Relaxed structures: Fm-3m Rb2Te(111) on P63/mmc WSe2(0001)

1 cell of Rb2Te(111) on 3 of WSe2(0001), with [1-10] along [1-100]; the film is strained by −4.8% and −4.8% in the plane and +5.2% along its normal. The learned potential PET-MAD placed the film on the substrate, for up to three pairs of terminations. DFT then relaxed up to 6 Å on each side of the interface, with the rest of the substrate held and the rest of the film rigid, and the same atoms of each slab alone.

The interface (8 Rb, 24 Se, 4 Te and 12 W atoms), relaxed in r2SCAN+rVV10:
48
Lattice="0 5.7146 0 -4.949 -2.8573 0 0 0 57.6" pbc="T T F"
Se -4.942 0.946 6.624
Se -1.643 0.946 6.624
Se -3.293 3.803 6.624
W -4.945 -0.959 8.288
W -3.296 1.898 8.288
W -1.646 4.755 8.288
Se -4.945 0.945 9.948
Se -1.646 0.945 9.948
Se -3.295 3.802 9.948
Se -1.65 -0.952 13.264
Se -3.299 1.905 13.264
Se 0 1.905 13.264
W -3.299 -1.905 14.931
W -1.65 0.952 14.931
W 0 3.81 14.931
Se -1.65 -0.952 16.597
Se -3.299 1.905 16.597
Se 0 1.905 16.597
Se -3.299 -1.905 19.806
Se -1.65 0.952 19.806
Se 0 3.81 19.806
W -1.65 -0.952 21.472
W -3.299 1.905 21.472
W 0 1.905 21.472
Se -3.299 -1.905 23.138
Se -1.65 0.952 23.138
Se 0 3.81 23.138
Se -4.947 -0.939 26.394
Se -1.648 -0.938 26.395
Se -3.299 1.918 26.394
W -3.297 -1.892 28.061
W -1.648 0.968 28.061
W 0 3.823 28.061
Se -4.944 -0.942 29.728
Se -1.647 -0.933 29.727
Se -3.303 1.917 29.728
Rb -1.64 2.897 32.823
Te -4.938 -2.816 34.151
Rb -3.288 0.044 35.546
Rb -4.925 -2.825 37.904
Te -3.279 0.033 39.278
Rb -1.629 2.888 40.658
Rb -3.275 0.033 43.06
Te -1.629 2.89 44.433
Rb -4.928 -2.826 45.813
Rb -1.618 2.893 48.144
Te -4.918 -2.816 49.56
Rb -3.269 0.034 50.927

The strained slab of Fm-3m Rb2Te(111) alone (8 Rb and 4 Te atoms), relaxed in r2SCAN+rVV10:
12
Lattice="0 5.7146 0 -4.949 -2.8573 0 0 0 32" pbc="T T F"
Rb -1.62 2.898 6.936
Te -4.917 -2.822 8.311
Rb -3.265 0.032 9.723
Rb -4.913 -2.827 12.041
Te -3.268 0.031 13.415
Rb -1.617 2.886 14.795
Rb -3.264 0.03 17.196
Te -1.618 2.888 18.57
Rb -4.917 -2.829 19.95
Rb -1.607 2.891 22.281
Te -4.907 -2.818 23.697
Rb -3.258 0.032 25.064
